Relaxed structures: Fm-3m Na2Se(111) on F-43m GaAs(100)

5 cells of Na2Se(111) on 6 of GaAs(100), with [1-21] along [01-1]; the film is strained by +0.7% and −3.1% in the plane and +0.9% along its normal. The learned potential PET-MAD placed the film on the substrate, for up to three pairs of terminations. DFT then relaxed up to 6 Å on each side of the interface, with the rest of the substrate held and the rest of the film rigid, and the same atoms of each slab alone.

The interface (48 As, 48 Ga, 50 Na and 25 Se atoms), relaxed in r2SCAN+rVV10:
171
Lattice="0 7.9899 0 -11.9848 -3.9949 0 0 0 53.76" pbc="T T F"
Ga -7.989 -0.001 6.729
Ga -3.994 3.994 6.729
Ga 0.001 7.989 6.729
As -7.993 -2.287 6.823
As -3.998 1.708 6.823
As -7.996 2.286 6.824
As -0.006 2.286 6.824
As -0.003 5.703 6.823
As -4.001 6.281 6.824
Ga -9.991 -2 8.331
Ga -5.997 -1.999 8.33
Ga -9.992 1.996 8.33
Ga -5.996 1.995 8.331
Ga -2.002 1.996 8.33
Ga -2.001 5.99 8.331
As -9.986 -0.004 9.778
As -5.995 -0.003 9.779
As -1.996 -0.004 9.778
As -9.99 3.992 9.779
As -5.991 3.991 9.778
As -2 3.992 9.779
Ga -7.99 0 11.186
Ga -3.995 0 11.186
Ga 0 0 11.186
Ga -7.99 3.995 11.186
Ga -3.995 3.995 11.186
Ga 0 3.995 11.186
As -7.99 -1.998 12.599
As -7.99 1.998 12.599
As -3.995 1.998 12.599
As 0 1.998 12.599
As -3.995 5.992 12.599
As 0 5.992 12.599
Ga -9.987 -1.998 14.011
Ga -5.992 -1.997 14.011
Ga -9.987 1.997 14.011
Ga -5.992 1.998 14.011
Ga -1.997 1.998 14.011
Ga -1.997 5.992 14.011
As -9.987 0 15.424
As -5.992 0 15.424
As -1.997 0 15.424
As -9.987 3.995 15.424
As -5.992 3.995 15.424
As -1.997 3.995 15.424
Ga -7.99 0 16.836
Ga -3.995 0 16.836
Ga 0 0 16.836
Ga -7.99 3.995 16.836
Ga -3.995 3.995 16.836
Ga 0 3.995 16.836
As -7.99 -1.998 18.248
As -7.99 1.998 18.248
As -3.995 1.998 18.248
As 0 1.998 18.248
As -3.995 5.992 18.248
As 0 5.992 18.248
Ga -9.987 -1.998 19.661
Ga -5.992 -1.997 19.661
Ga -9.987 1.997 19.661
Ga -5.992 1.998 19.661
Ga -1.997 1.998 19.661
Ga -1.997 5.992 19.661
As -9.987 0 21.073
As -5.992 0 21.073
As -1.997 0 21.073
As -9.987 3.995 21.073
As -5.992 3.995 21.073
As -1.997 3.995 21.073
Ga -11.983 -0.005 22.459
Ga -7.985 -0.007 22.484
Ga -3.996 0.023 22.53
Ga -7.993 3.993 22.46
Ga -3.995 3.987 22.494
Ga -0.006 7.981 22.484
As -8.005 -2.02 23.867
As -11.977 1.971 23.864
As -7.991 2.009 23.866
As -0.005 2.008 23.868
As -3.998 5.973 23.921
As -4 2.041 23.992
Ga -10.005 -2.031 25.28
Ga -9.979 1.959 25.275
Ga -6.046 5.948 25.313
Ga -1.951 5.938 25.311
Ga -6.082 2.118 25.374
Ga -1.919 2.111 25.374
As -9.703 -0.051 26.727
Ga -3.999 -0.051 26.702
As -10.287 3.939 26.717
As -6.287 0.007 26.768
As -1.71 -0.005 26.766
As -5.904 4.062 26.941
As -2.107 4.052 26.941
Ga -11.823 0.334 27.716
Ga -8.176 4.333 27.714
Na -11.399 -2.446 28.926
Na -8.675 1.591 28.954
Na -4.05 2.541 29.142
Na -6.124 -1.605 29.302
Na -1.941 6.369 29.301
Se -11.372 0.834 30.081
Se -8.674 4.832 30.073
Se -6.453 0.942 30.546
Se -1.623 0.931 30.546
Se -4.036 5.007 30.596
Na -8.791 -0.475 31.33
Na -11.27 3.518 31.34
Na -6.348 3.593 31.382
Na -1.727 3.584 31.374
Na -4.039 -0.273 31.472
Na -11.265 0.852 33.408
Na -6.435 0.889 33.372
Na -1.648 0.889 33.372
Na -8.802 4.849 33.409
Na -4.039 4.907 33.389
Se -8.834 -0.429 34.362
Se -4.04 -0.429 34.362
Se -11.231 3.566 34.362
Se -6.438 3.566 34.362
Se -1.644 3.566 34.362
Na -11.232 -1.742 35.357
Na -6.438 -1.742 35.357
Na -8.834 2.253 35.357
Na -4.041 2.253 35.357
Na -1.644 6.248 35.357
Na -8.834 -0.448 37.293
Na -4.041 -0.448 37.293
Na -11.232 3.547 37.293
Na -6.438 3.547 37.293
Na -1.644 3.547 37.293
Se -11.231 -1.761 38.288
Se -6.438 -1.761 38.288
Se -8.834 2.234 38.288
Se -4.04 2.234 38.288
Se -1.644 6.229 38.288
Na -11.232 0.922 39.283
Na -6.438 0.922 39.283
Na -1.644 0.922 39.283
Na -8.834 4.916 39.283
Na -4.041 4.916 39.283
Na -11.232 -1.78 41.218
Na -6.438 -1.78 41.218
Na -8.834 2.215 41.218
Na -4.041 2.215 41.218
Na -1.644 6.21 41.218
Se -11.231 0.902 42.214
Se -6.438 0.902 42.214
Se -1.644 0.902 42.214
Se -8.834 4.897 42.214
Se -4.04 4.897 42.214
Na -8.84 -0.41 43.21
Na -4.046 -0.41 43.21
Na -11.237 3.585 43.21
Na -6.443 3.585 43.21
Na -1.649 3.585 43.21
Na -11.222 0.891 45.126
Na -6.428 0.891 45.126
Na -1.634 0.891 45.126
Na -8.825 4.886 45.126
Na -4.031 4.886 45.126
Se -8.828 -0.426 46.169
Se -4.034 -0.426 46.169
Se -11.225 3.569 46.169
Se -6.431 3.569 46.169
Se -1.637 3.569 46.169
Na -11.227 -1.741 47.075
Na -6.433 -1.741 47.075
Na -8.831 2.254 47.075
Na -4.037 2.254 47.075
Na -1.64 6.249 47.075

The strained slab of Fm-3m Na2Se(111) alone (50 Na and 25 Se atoms), relaxed in r2SCAN+rVV10:
75
Lattice="0 7.9899 0 -11.9848 -3.9949 0 0 0 30.72" pbc="T T F"
Na -11.236 -1.777 6.574
Na -6.443 -1.782 6.59
Na -8.841 2.216 6.58
Na -4.047 2.215 6.594
Na -1.65 6.208 6.589
Se -11.236 0.9 7.485
Se -6.446 0.901 7.486
Se -1.647 0.901 7.487
Se -8.842 4.896 7.486
Se -4.046 4.895 7.487
Na -8.843 -0.413 8.526
Na -4.047 -0.412 8.529
Na -11.236 3.582 8.527
Na -6.447 3.581 8.524
Na -1.645 3.581 8.523
Na -11.241 0.876 10.436
Na -6.445 0.877 10.434
Na -1.653 0.877 10.434
Na -8.84 4.871 10.436
Na -4.048 4.872 10.432
Se -8.842 -0.431 11.432
Se -4.048 -0.431 11.432
Se -11.239 3.564 11.432
Se -6.445 3.564 11.432
Se -1.651 3.564 11.432
Na -11.239 -1.743 12.428
Na -6.445 -1.743 12.428
Na -8.842 2.251 12.428
Na -4.048 2.251 12.428
Na -1.651 6.246 12.428
Na -8.842 -0.45 14.363
Na -4.048 -0.45 14.363
Na -11.239 3.545 14.363
Na -6.445 3.545 14.363
Na -1.651 3.545 14.363
Se -11.239 -1.763 15.358
Se -6.445 -1.763 15.358
Se -8.842 2.232 15.358
Se -4.048 2.232 15.358
Se -1.651 6.227 15.358
Na -11.239 0.92 16.354
Na -6.445 0.92 16.354
Na -1.651 0.92 16.354
Na -8.842 4.915 16.354
Na -4.048 4.915 16.354
Na -11.239 -1.781 18.289
Na -6.445 -1.782 18.289
Na -8.842 2.214 18.289
Na -4.048 2.214 18.289
Na -1.651 6.208 18.289
Se -11.239 0.901 19.284
Se -6.445 0.901 19.284
Se -1.651 0.901 19.284
Se -8.842 4.896 19.284
Se -4.048 4.896 19.284
Na -8.847 -0.411 20.28
Na -4.053 -0.411 20.28
Na -11.244 3.584 20.28
Na -6.45 3.584 20.28
Na -1.657 3.584 20.28
Na -11.23 0.889 22.197
Na -6.436 0.889 22.197
Na -1.642 0.889 22.197
Na -8.833 4.884 22.197
Na -4.039 4.884 22.197
Se -8.836 -0.428 23.239
Se -4.042 -0.428 23.239
Se -11.233 3.567 23.239
Se -6.439 3.567 23.239
Se -1.645 3.567 23.239
Na -11.235 -1.742 24.146
Na -6.441 -1.742 24.146
Na -8.838 2.253 24.146
Na -4.044 2.253 24.146
Na -1.647 6.248 24.146

The interface (48 As, 48 Ga, 50 Na and 25 Se atoms), relaxed in r2SCAN+rVV10:
171
Lattice="0 7.9899 0 -11.9848 -3.9949 0 0 0 57.6" pbc="T T F"
As -7.987 -2.018 7.243
As -11.982 1.977 7.243
As -3.993 1.977 7.243
Ga -9.488 -2.001 9.028
Ga -6.496 -2.001 9.035
Ga -10.491 1.994 9.035
Ga -5.493 1.994 9.028
Ga -2.501 1.994 9.035
Ga -1.498 5.989 9.028
As -9.986 -0.004 10.356
As -5.993 -0.001 10.355
As -1.997 -0.004 10.356
As -9.988 3.994 10.355
As -5.992 3.991 10.356
As -1.998 3.994 10.355
Ga -7.99 0.022 11.788
Ga -3.996 -0.021 11.787
Ga 0 0.022 11.788
Ga -7.991 3.974 11.787
Ga -3.995 4.017 11.788
Ga -0.001 3.974 11.787
As -7.99 -1.998 13.203
As -7.99 1.998 13.203
As -3.995 1.998 13.203
As 0 1.998 13.203
As -3.995 5.992 13.203
As 0 5.992 13.203
Ga -9.987 -1.998 14.615
Ga -5.992 -1.997 14.615
Ga -9.987 1.997 14.615
Ga -5.992 1.998 14.615
Ga -1.997 1.998 14.615
Ga -1.997 5.992 14.615
As -9.987 0 16.027
As -5.992 0 16.027
As -1.997 0 16.027
As -9.987 3.995 16.027
As -5.992 3.995 16.027
As -1.997 3.995 16.027
Ga -7.99 0 17.44
Ga -3.995 0 17.44
Ga 0 0 17.44
Ga -7.99 3.995 17.44
Ga -3.995 3.995 17.44
Ga 0 3.995 17.44
As -7.99 -1.998 18.852
As -7.99 1.998 18.852
As -3.995 1.998 18.852
As 0 1.998 18.852
As -3.995 5.992 18.852
As 0 5.992 18.852
Ga -9.987 -1.998 20.265
Ga -5.992 -1.997 20.265
Ga -9.987 1.997 20.265
Ga -5.992 1.998 20.265
Ga -1.997 1.998 20.265
Ga -1.997 5.992 20.265
As -9.987 0 21.677
As -5.992 0 21.677
As -1.997 0 21.677
As -9.987 3.995 21.677
As -5.992 3.995 21.677
As -1.997 3.995 21.677
Ga -7.99 0 23.09
Ga -3.995 0 23.09
Ga 0 0 23.09
Ga -7.99 3.995 23.09
Ga -3.995 3.995 23.09
Ga 0 3.995 23.09
As -7.984 -1.998 24.49
As -7.986 1.996 24.54
As -4 1.996 24.491
As -0.002 1.994 24.478
As -4.003 5.991 24.538
As 0 5.989 24.501
Ga -9.983 -2.011 25.874
Ga -10.017 1.98 25.949
Ga -2.003 1.982 25.88
Ga -1.972 5.975 25.942
Ga -6.032 -1.988 25.956
Ga -5.954 2.007 25.953
As -10.019 -0.06 27.338
As -1.987 0.014 27.327
As -1.965 3.94 27.336
As -9.996 4.017 27.326
As -6.004 0.013 27.42
As -5.98 4.005 27.42
Ga -3.953 -0.508 28.681
Ga -8.066 0.53 28.663
Ga 0 0.459 28.704
Ga -0.001 3.383 28.721
Ga -8.03 3.493 28.682
Ga -3.916 4.525 28.663
As -8.711 2.009 30.363
As -3.308 5.999 30.381
As -0.041 1.887 30.562
Na -9.645 -2.897 32.546
Na -2.436 1.094 32.547
Na -0.048 5.058 32.564
Na -7.166 1.058 32.723
Na -4.918 5.055 32.706
Se -9.63 -0.23 33.615
Se -2.451 3.764 33.61
Se -0.048 7.748 33.575
Se -4.811 -0.234 33.653
Se -7.27 3.762 33.651
Na -9.651 2.45 34.627
Na -0.048 2.445 34.621
Na -2.432 6.442 34.626
Na -7.258 -1.548 34.665
Na -4.822 2.449 34.663
Na -9.643 -0.264 36.562
Na -4.835 -0.275 36.578
Na -7.247 3.72 36.578
Na -2.439 3.73 36.561
Na -0.049 7.724 36.557
Se -7.239 -1.577 37.58
Se -9.636 2.418 37.58
Se -4.842 2.418 37.58
Se -0.049 2.418 37.58
Se -2.445 6.413 37.58
Na -9.636 -2.89 38.575
Na -7.239 1.105 38.575
Na -2.445 1.105 38.575
Na -4.842 5.1 38.575
Na -0.049 5.1 38.575
Na -7.239 -1.596 40.511
Na -9.636 2.399 40.511
Na -4.843 2.399 40.511
Na -0.049 2.399 40.511
Na -2.445 6.394 40.511
Se -9.636 -2.909 41.506
Se -7.239 1.086 41.506
Se -2.445 1.086 41.506
Se -4.842 5.081 41.506
Se -0.049 5.081 41.506
Na -9.636 -0.227 42.501
Na -4.842 -0.227 42.501
Na -7.239 3.768 42.501
Na -2.445 3.768 42.501
Na -0.049 7.763 42.501
Na -9.636 -2.928 44.437
Na -7.239 1.067 44.437
Na -2.445 1.067 44.437
Na -4.843 5.062 44.437
Na -0.049 5.062 44.437
Se -9.636 -0.246 45.432
Se -4.842 -0.246 45.432
Se -7.239 3.749 45.432
Se -2.445 3.749 45.432
Se -0.049 7.744 45.432
Na -7.244 -1.558 46.428
Na -9.642 2.437 46.428
Na -4.848 2.437 46.428
Na -0.054 2.437 46.428
Na -2.451 6.432 46.428
Na -9.627 -0.257 48.345
Na -4.833 -0.257 48.345
Na -7.23 3.738 48.345
Na -2.436 3.738 48.345
Na -0.039 7.733 48.345
Se -7.233 -1.575 49.387
Se -9.63 2.421 49.387
Se -4.836 2.421 49.387
Se -0.042 2.421 49.387
Se -2.439 6.415 49.387
Na -9.632 -2.889 50.293
Na -7.235 1.106 50.293
Na -2.442 1.106 50.293
Na -4.838 5.101 50.293
Na -0.044 5.101 50.293
